Relaxed structures: Co(0001) on NaTaO3(120) (orthorhombic perovskite structure)

The metal film is strained to fit the substrate, and the learned potential PET-MAD placed it. DFT then relaxed the substrate's upper half and the film's two nearest planes, with the rest of the film rigid.

The substrate's slab alone (24 Na, 72 O and 24 Ta atoms), relaxed in r2SCAN+rVV10:
120
Lattice="0 10.8696 0 -13.4578 0 0 0 0 28.1684" pbc="T T F"
O -7.505 2.394 5.5
O -7.505 7.829 5.5
O -0.742 2.778 5.554
O -0.742 8.213 5.554
Na -9.677 2.643 6.118
Na -9.677 8.078 6.118
Na -2.933 2.764 6.199
Na -2.933 8.198 6.199
O -9.87 4.863 6.743
O -9.87 10.298 6.743
O -3.122 0.544 6.775
O -3.122 5.979 6.775
O -5.266 4.085 6.868
O -5.266 9.519 6.868
Ta -13.196 2.761 7.011
Ta -6.6 2.755 6.979
Ta -13.196 8.196 7.011
Ta -6.6 8.19 6.979
O -11.685 1.618 7.057
O -11.685 7.053 7.057
O -12.685 4.512 7.476
O -12.685 9.947 7.476
O -5.806 1.216 7.7
O -5.806 6.651 7.7
Ta -10.954 5.404 8.044
Ta -4.253 5.406 8.034
Ta -10.954 10.839 8.044
Ta -4.253 10.84 8.034
Na -1.227 0.015 8.257
O -7.878 3.179 8.258
Na -1.227 5.45 8.257
O -7.878 8.614 8.258
O -0.876 2.279 8.396
O -0.876 7.713 8.396
Na -7.748 0.028 8.475
Na -7.748 5.463 8.475
O -3.192 3.898 8.657
O -3.192 9.332 8.657
O -9.702 1.158 8.953
O -9.702 6.592 8.953
O -10.445 3.878 9.247
O -10.445 9.313 9.247
O -3.39 1.219 9.373
O -3.39 6.654 9.373
O -5.603 4.974 9.793
O -5.603 10.409 9.793
O -12.241 0.422 9.888
O -12.241 5.857 9.888
Na -12.334 2.703 10.043
Ta -9.039 2.717 9.982
Ta -2.276 2.718 9.986
Na -12.334 8.138 10.043
Ta -9.039 8.152 9.982
Ta -2.276 8.153 9.986
Na -5.39 2.648 10.107
Na -5.39 8.083 10.107
O -1.087 4.294 10.298
O -1.087 9.729 10.298
O -7.465 1.577 10.545
O -7.465 7.011 10.545
O -8.153 4.289 10.796
O -8.153 9.723 10.796
O -1.1 1.558 11.02
O -1.102 6.991 11.021
Na -10.232 5.359 11.228
Na -10.233 10.793 11.233
Ta -13.342 0 11.331
Ta -6.576 0 11.335
Ta -13.341 5.435 11.332
Ta -6.575 5.434 11.335
Na -3.274 5.423 11.275
Na -3.274 10.859 11.275
O -3.37 3.145 11.431
O -3.373 8.581 11.429
O -10.009 2.261 11.528
O -10.011 7.692 11.525
O -12.257 3.919 11.94
O -12.262 9.35 11.934
O -5.161 1.155 12.069
O -5.162 6.591 12.07
O -5.92 3.867 12.361
O -5.922 9.304 12.366
O -12.393 1.158 12.66
O -12.399 6.597 12.664
Na -7.9 2.773 12.843
O -1.273 5.003 12.942
Na -7.898 8.204 12.852
O -1.275 10.442 12.939
O -7.712 0.479 13.063
Na -0.949 2.733 13.052
O -7.71 5.904 13.067
Na -0.947 8.169 13.057
Ta -11.372 2.697 13.283
Ta -4.671 2.68 13.275
Ta -11.373 8.137 13.277
Ta -4.67 8.116 13.272
O -9.903 9.504 13.527
O -9.897 4.053 13.561
O -2.936 7.232 13.847
O -2.935 1.801 13.851
O -3.939 9.772 14.247
Ta -2.433 0.047 14.309
Ta -9.018 0.079 14.318
O -3.948 4.338 14.252
Ta -9.015 5.517 14.325
Ta -2.437 5.479 14.309
O -10.25 6.937 14.446
O -10.262 1.49 14.458
O -12.527 3.22 14.543
O -12.517 8.671 14.542
O -5.748 2.135 14.58
O -5.745 7.582 14.581
Na -12.733 0.011 15.115
Na -12.748 5.422 15.112
Na -5.955 5.358 15.194
Na -5.957 10.768 15.169
O -1.447 0.045 15.778
O -8.135 5.086 15.797
O -1.458 5.481 15.781
O -8.136 10.47 15.778

The substrate's slab alone (24 Na, 72 O and 24 Ta atoms), relaxed in r2SCAN+rVV10:
120
Lattice="0 10.8696 0 -13.4578 0 0 0 0 28.1684" pbc="T T F"
O -7.505 2.394 5.5
O -7.505 7.829 5.5
O -0.742 2.778 5.554
O -0.742 8.213 5.554
Na -9.677 2.643 6.118
Na -9.677 8.078 6.118
Na -2.933 2.764 6.199
Na -2.933 8.198 6.199
O -9.87 4.863 6.743
O -9.87 10.298 6.743
O -3.122 0.544 6.775
O -3.122 5.979 6.775
O -5.266 4.085 6.868
O -5.266 9.519 6.868
Ta -13.196 2.761 7.011
Ta -6.6 2.755 6.979
Ta -13.196 8.196 7.011
Ta -6.6 8.19 6.979
O -11.685 1.618 7.057
O -11.685 7.053 7.057
O -12.685 4.512 7.476
O -12.685 9.947 7.476
O -5.806 1.216 7.7
O -5.806 6.651 7.7
Ta -10.954 5.404 8.044
Ta -4.253 5.406 8.034
Ta -10.954 10.839 8.044
Ta -4.253 10.84 8.034
Na -1.227 0.015 8.257
O -7.878 3.179 8.258
Na -1.227 5.45 8.257
O -7.878 8.614 8.258
O -0.876 2.279 8.396
O -0.876 7.713 8.396
Na -7.748 0.028 8.475
Na -7.748 5.463 8.475
O -3.192 3.898 8.657
O -3.192 9.332 8.657
O -9.702 1.158 8.953
O -9.702 6.592 8.953
O -10.445 3.878 9.247
O -10.445 9.313 9.247
O -3.39 1.219 9.373
O -3.39 6.654 9.373
O -5.603 4.974 9.793
O -5.603 10.409 9.793
O -12.241 0.422 9.888
O -12.241 5.857 9.888
Na -12.334 2.703 10.043
Ta -9.039 2.717 9.982
Ta -2.276 2.718 9.986
Na -12.334 8.138 10.043
Ta -9.039 8.152 9.982
Ta -2.276 8.153 9.986
Na -5.39 2.648 10.107
Na -5.39 8.083 10.107
O -1.087 4.294 10.298
O -1.087 9.729 10.298
O -7.465 1.577 10.545
O -7.465 7.011 10.545
O -8.15 4.285 10.798
O -8.15 9.72 10.798
O -1.111 1.549 11.015
O -1.111 6.984 11.015
Na -10.223 5.365 11.213
Na -10.223 10.8 11.213
Ta -6.574 0.001 11.337
Ta -13.34 5.434 11.332
Ta -6.574 5.435 11.337
Na -3.271 5.428 11.279
Ta -13.34 10.868 11.332
Na -3.271 10.863 11.279
O -3.373 3.147 11.429
O -3.373 8.582 11.429
O -10.014 2.255 11.523
O -10.014 7.689 11.523
O -12.225 3.939 11.944
O -12.225 9.374 11.944
O -5.169 1.164 12.07
O -5.169 6.599 12.07
O -5.91 3.881 12.374
O -5.91 9.316 12.374
O -12.432 1.192 12.65
O -12.432 6.627 12.65
Na -7.867 2.751 12.836
Na -7.867 8.186 12.836
O -1.271 4.989 12.932
O -1.271 10.424 12.932
O -7.738 0.469 13.06
Na -0.934 2.726 13.052
O -7.738 5.903 13.06
Na -0.934 8.161 13.052
Ta -11.362 2.692 13.284
Ta -4.658 2.687 13.275
Ta -11.362 8.127 13.284
Ta -4.658 8.121 13.275
O -9.816 3.945 13.612
O -9.816 9.38 13.612
O -2.927 1.787 13.837
O -2.927 7.222 13.837
Ta -9.017 0.043 14.335
Ta -2.412 0.041 14.311
O -3.922 4.33 14.266
Ta -9.017 5.478 14.335
Ta -2.412 5.475 14.311
O -3.922 9.765 14.266
O -10.349 1.375 14.447
O -10.349 6.81 14.447
O -12.493 3.259 14.545
O -12.493 8.694 14.545
O -5.737 2.145 14.578
O -5.737 7.58 14.578
Na -12.685 0.036 15.134
Na -12.685 5.471 15.134
Na -5.94 5.361 15.19
Na -5.94 10.796 15.19
O -1.413 0.066 15.772
O -8.114 5.114 15.812
O -1.413 5.5 15.772
O -8.114 10.549 15.812

The strained film alone (112 Co atoms), relaxed in r2SCAN+rVV10:
112
Lattice="0 10.8696 0 -13.4578 0 0 0 0 28.1684" pbc="T T F"
Co -0.523 0.127 18.001
Co -11.578 0.515 18.001
Co -9.175 0.903 18.001
Co -6.771 1.291 18.001
Co -4.368 1.68 18.001
Co -1.965 2.068 18.001
Co -13.02 2.456 18.001
Co -10.617 2.844 18.001
Co -8.213 3.232 18.001
Co -5.81 3.621 18.001
Co -3.407 4.009 18.001
Co -1.004 4.397 18.001
Co -12.058 4.785 18.001
Co -9.655 5.173 18.001
Co -7.252 5.562 18.001
Co -4.849 5.95 18.001
Co -2.446 6.338 18.001
Co -0.043 6.726 18.001
Co -11.097 7.114 18.001
Co -8.694 7.503 18.001
Co -6.291 7.891 18.001
Co -3.888 8.279 18.001
Co -1.484 8.667 18.001
Co -12.539 9.055 18.001
Co -10.136 9.444 18.001
Co -7.733 9.832 18.001
Co -5.33 10.22 18.001
Co -2.926 10.608 18.001
Co -4.256 0.269 19.931
Co -1.853 0.657 19.931
Co -12.908 1.046 19.931
Co -10.505 1.434 19.931
Co -8.102 1.822 19.931
Co -5.698 2.21 19.931
Co -3.295 2.598 19.931
Co -0.892 2.987 19.931
Co -11.947 3.375 19.931
Co -9.543 3.763 19.931
Co -7.14 4.151 19.931
Co -4.737 4.539 19.931
Co -2.334 4.928 19.931
Co -13.389 5.316 19.931
Co -10.985 5.704 19.931
Co -8.582 6.092 19.931
Co -6.179 6.48 19.931
Co -3.776 6.869 19.931
Co -1.373 7.257 19.931
Co -12.427 7.645 19.931
Co -10.024 8.033 19.931
Co -7.621 8.421 19.931
Co -5.218 8.81 19.931
Co -2.815 9.198 19.931
Co -0.411 9.586 19.931
Co -11.466 9.974 19.931
Co -9.063 10.362 19.931
Co -6.66 10.751 19.931
Co -0.525 0.124 21.978
Co -11.58 0.512 21.978
Co -9.177 0.9 21.978
Co -6.773 1.289 21.978
Co -4.37 1.677 21.978
Co -1.967 2.065 21.978
Co -13.022 2.453 21.978
Co -10.619 2.841 21.978
Co -8.215 3.23 21.978
Co -5.812 3.618 21.978
Co -3.409 4.006 21.978
Co -1.006 4.394 21.978
Co -12.06 4.782 21.978
Co -9.657 5.171 21.978
Co -7.254 5.559 21.978
Co -4.851 5.947 21.978
Co -2.448 6.335 21.978
Co -0.045 6.723 21.978
Co -11.099 7.112 21.978
Co -8.696 7.5 21.978
Co -6.293 7.888 21.978
Co -3.89 8.276 21.978
Co -1.486 8.664 21.978
Co -12.541 9.053 21.978
Co -10.138 9.441 21.978
Co -7.735 9.829 21.978
Co -5.332 10.217 21.978
Co -2.928 10.605 21.978
Co -4.21 0.253 23.982
Co -1.807 0.642 23.982
Co -12.861 1.03 23.982
Co -10.458 1.418 23.982
Co -8.055 1.806 23.982
Co -5.652 2.194 23.982
Co -3.249 2.583 23.982
Co -0.846 2.971 23.982
Co -11.9 3.359 23.982
Co -9.497 3.747 23.982
Co -7.094 4.135 23.982
Co -4.691 4.524 23.982
Co -2.287 4.912 23.982
Co -13.342 5.3 23.982
Co -10.939 5.688 23.982
Co -8.536 6.076 23.982
Co -6.133 6.465 23.982
Co -3.729 6.853 23.982
Co -1.326 7.241 23.982
Co -12.381 7.629 23.982
Co -9.978 8.017 23.982
Co -7.574 8.405 23.982
Co -5.171 8.794 23.982
Co -2.768 9.182 23.982
Co -0.365 9.57 23.982
Co -11.42 9.958 23.982
Co -9.016 10.347 23.982
Co -6.613 10.735 23.982
